Relaxed structures: Pm-3m FeNi3(100) on R-3c Al2O3(01-12)

2 cells of FeNi3(100) on 1 of Al2O3(01-12), with [01-1] along [2-1-10]; the film is strained by +3.2% and −4.2% in the plane and +0.5% along its normal. The learned potential PET-MAD placed the film on the substrate, for up to three pairs of terminations. DFT then relaxed up to 6 Å on each side of the interface, with the rest of the substrate held and the rest of the film rigid, and the same atoms of each slab alone.

The interface (20 Al, 8 Fe, 24 Ni and 30 O atoms), relaxed in r2SCAN+rVV10:
82
Lattice="4.7491 0 0 0 5.1145 0 0 0 44.8" pbc="T T F"
O 3.141 1.017 7.299
O 3.983 3.575 7.301
Al 4.614 0.123 7.708
Al 2.51 2.68 7.708
O 0.93 1.597 8.214
O 1.445 4.154 8.214
Al 2.357 0.474 8.989
Al 0.019 3.032 8.99
O 3.11 2.291 9.438
O 4.014 4.849 9.439
O 1.638 0.562 10.715
O 0.736 3.118 10.716
Al 2.376 2.348 11.101
Al 4.748 4.905 11.102
O 3.829 1.233 11.809
O 3.295 3.791 11.809
Al 2.375 0.119 12.517
Al 0 2.676 12.517
O 1.647 1.909 12.872
O 0.727 4.466 12.872
O 3.102 0.206 14.217
O 4.022 2.763 14.217
Al 2.375 1.996 14.573
Al 0 4.553 14.573
O 0.92 0.881 15.281
O 1.454 3.438 15.281
Al 0 2.323 15.989
Al 2.375 4.881 15.989
O 3.102 1.556 16.344
O 4.022 4.114 16.344
O 0.727 2.411 17.689
O 1.647 4.968 17.689
Al 2.375 1.643 18.045
Al 0 4.201 18.045
O 3.829 0.526 18.75
O 3.294 3.085 18.758
Al 0 1.966 19.46
Al 2.377 4.528 19.468
O 1.645 1.2 19.824
O 0.731 3.756 19.827
O 4.023 2.034 21.149
O 3.103 4.628 21.166
Al 2.38 1.278 21.526
Al 4.748 3.859 21.523
O 1.461 2.716 22.247
O 0.939 0.174 22.262
Al 4.736 1.653 22.917
Al 2.384 4.173 23.001
O 4.015 3.371 23.21
O 3.128 0.805 23.368
Fe 1.893 0.963 25.147
Fe 4.29 3.467 25.168
Ni 4.31 0.937 25.267
Ni 1.881 3.522 25.394
Ni 0.694 2.183 26.998
Ni 3.08 2.201 26.998
Ni 0.697 4.794 27.008
Ni 3.085 4.783 26.996
Fe 4.261 3.491 28.747
Fe 1.892 0.929 28.758
Ni 4.261 0.931 28.779
Ni 1.883 3.483 28.761
Ni 0.699 2.207 30.519
Ni 3.074 2.207 30.519
Ni 0.699 4.764 30.519
Ni 3.074 4.764 30.519
Fe 1.887 0.928 32.281
Ni 4.261 0.928 32.281
Ni 1.887 3.486 32.281
Fe 4.261 3.486 32.281
Ni 0.699 2.207 34.043
Ni 3.074 2.207 34.043
Ni 0.699 4.764 34.043
Ni 3.074 4.764 34.043
Fe 1.887 0.928 35.805
Ni 4.261 0.928 35.805
Ni 1.887 3.486 35.805
Fe 4.261 3.486 35.805
Ni 0.699 2.207 37.567
Ni 3.074 2.207 37.567
Ni 0.699 4.764 37.567
Ni 3.074 4.764 37.567

The strained slab of Pm-3m FeNi3(100) alone (8 Fe and 24 Ni atoms), relaxed in r2SCAN+rVV10:
32
Lattice="4.7491 0 0 0 5.1145 0 0 0 25.6" pbc="T T F"
Fe 1.853 0.866 6.59
Fe 4.228 3.423 6.59
Ni 4.228 0.866 6.715
Ni 1.853 3.423 6.715
Ni 0.666 2.144 8.389
Ni 3.04 2.144 8.389
Ni 0.666 4.702 8.389
Ni 3.04 4.702 8.389
Fe 1.853 0.866 10.148
Fe 4.228 3.423 10.148
Ni 4.228 0.866 10.162
Ni 1.853 3.423 10.162
Ni 0.666 2.144 11.919
Ni 3.04 2.144 11.919
Ni 0.666 4.702 11.919
Ni 3.04 4.702 11.919
Fe 1.853 0.866 13.681
Ni 4.228 0.866 13.681
Ni 1.853 3.423 13.681
Fe 4.228 3.423 13.681
Ni 0.666 2.144 15.443
Ni 3.04 2.144 15.443
Ni 0.666 4.702 15.443
Ni 3.04 4.702 15.443
Fe 1.853 0.866 17.204
Ni 4.228 0.866 17.204
Ni 1.853 3.423 17.204
Fe 4.228 3.423 17.204
Ni 0.666 2.144 18.966
Ni 3.04 2.144 18.966
Ni 0.666 4.702 18.966
Ni 3.04 4.702 18.966

The interface (20 Al, 8 Fe, 24 Ni and 30 O atoms), relaxed in r2SCAN+rVV10:
82
Lattice="4.7491 0 0 0 5.1145 0 0 0 43.2" pbc="T T F"
O 3.141 1.017 6.504
O 3.983 3.575 6.505
Al 4.614 0.123 6.913
Al 2.51 2.68 6.913
O 0.93 1.597 7.418
O 1.445 4.154 7.419
Al 2.357 0.474 8.194
Al 0.019 3.032 8.194
O 3.11 2.291 8.643
O 4.014 4.849 8.644
O 1.638 0.562 9.92
O 0.736 3.118 9.92
Al 2.376 2.348 10.306
Al 4.748 4.905 10.307
O 3.829 1.233 11.014
O 3.295 3.791 11.014
Al 2.375 0.119 11.722
Al 0 2.676 11.722
O 1.647 1.909 12.077
O 0.727 4.466 12.077
O 3.102 0.206 13.422
O 4.022 2.763 13.422
Al 2.375 1.996 13.777
Al 0 4.553 13.777
O 0.92 0.881 14.485
O 1.454 3.438 14.485
Al 0 2.323 15.193
Al 2.375 4.881 15.193
O 3.102 1.556 15.549
O 4.022 4.114 15.549
O 0.727 2.411 16.894
O 1.647 4.968 16.894
Al 2.375 1.643 17.249
Al 0 4.201 17.249
O 3.83 0.526 17.95
O 3.293 3.084 17.95
Al 0.001 1.966 18.661
Al 2.373 4.523 18.661
O 1.646 1.2 19.033
O 0.728 3.757 19.033
O 4.029 2.033 20.346
O 3.093 4.59 20.345
Al 2.388 1.275 20.734
Al 4.734 3.832 20.734
O 0.928 0.146 21.484
O 1.443 2.704 21.482
Al 4.73 1.625 22.147
Al 2.391 4.183 22.145
O 3.15 0.76 22.444
O 3.972 3.317 22.449
Ni 1.157 0.793 24.441
Ni 3.527 0.838 24.381
Ni 1.166 3.351 24.434
Ni 3.544 3.397 24.382
Ni 4.717 2.034 26.142
Fe 2.353 2.085 26.087
Ni 2.355 4.591 26.141
Fe 4.718 4.641 26.089
Ni 1.163 0.781 27.886
Ni 3.531 0.774 27.889
Ni 1.159 3.338 27.886
Ni 3.54 3.331 27.89
Fe 2.348 2.056 29.641
Ni 4.723 2.056 29.641
Ni 2.348 4.614 29.641
Fe 4.723 4.614 29.641
Ni 1.161 0.778 31.403
Ni 3.535 0.778 31.403
Ni 1.161 3.335 31.403
Ni 3.535 3.335 31.403
Fe 2.348 2.056 33.165
Ni 4.723 2.056 33.165
Ni 2.348 4.614 33.165
Fe 4.723 4.614 33.165
Ni 1.161 0.778 34.927
Ni 3.535 0.778 34.927
Ni 1.161 3.335 34.927
Ni 3.535 3.335 34.927
Fe 2.348 2.056 36.689
Ni 4.723 2.056 36.689
Ni 2.348 4.614 36.689
Fe 4.723 4.614 36.689

The strained slab of Pm-3m FeNi3(100) alone (8 Fe and 24 Ni atoms), relaxed in r2SCAN+rVV10:
32
Lattice="4.7491 0 0 0 5.1145 0 0 0 25.6" pbc="T T F"
Ni 1.161 0.775 6.69
Ni 3.535 0.775 6.69
Ni 1.161 3.332 6.69
Ni 3.535 3.332 6.69
Fe 2.348 2.054 8.354
Ni 4.722 2.054 8.398
Ni 2.348 4.611 8.398
Fe 4.722 4.611 8.354
Ni 1.161 0.775 10.158
Ni 3.535 0.775 10.158
Ni 1.161 3.332 10.158
Ni 3.535 3.332 10.158
Fe 2.348 2.054 11.919
Ni 4.722 2.054 11.919
Ni 2.348 4.611 11.919
Fe 4.722 4.611 11.919
Ni 1.161 0.775 13.681
Ni 3.535 0.775 13.681
Ni 1.161 3.332 13.681
Ni 3.535 3.332 13.681
Fe 2.348 2.054 15.443
Ni 4.722 2.054 15.443
Ni 2.348 4.611 15.443
Fe 4.722 4.611 15.443
Ni 1.161 0.775 17.204
Ni 3.535 0.775 17.204
Ni 1.161 3.332 17.204
Ni 3.535 3.332 17.204
Fe 2.348 2.054 18.966
Ni 4.722 2.054 18.966
Ni 2.348 4.611 18.966
Fe 4.722 4.611 18.966
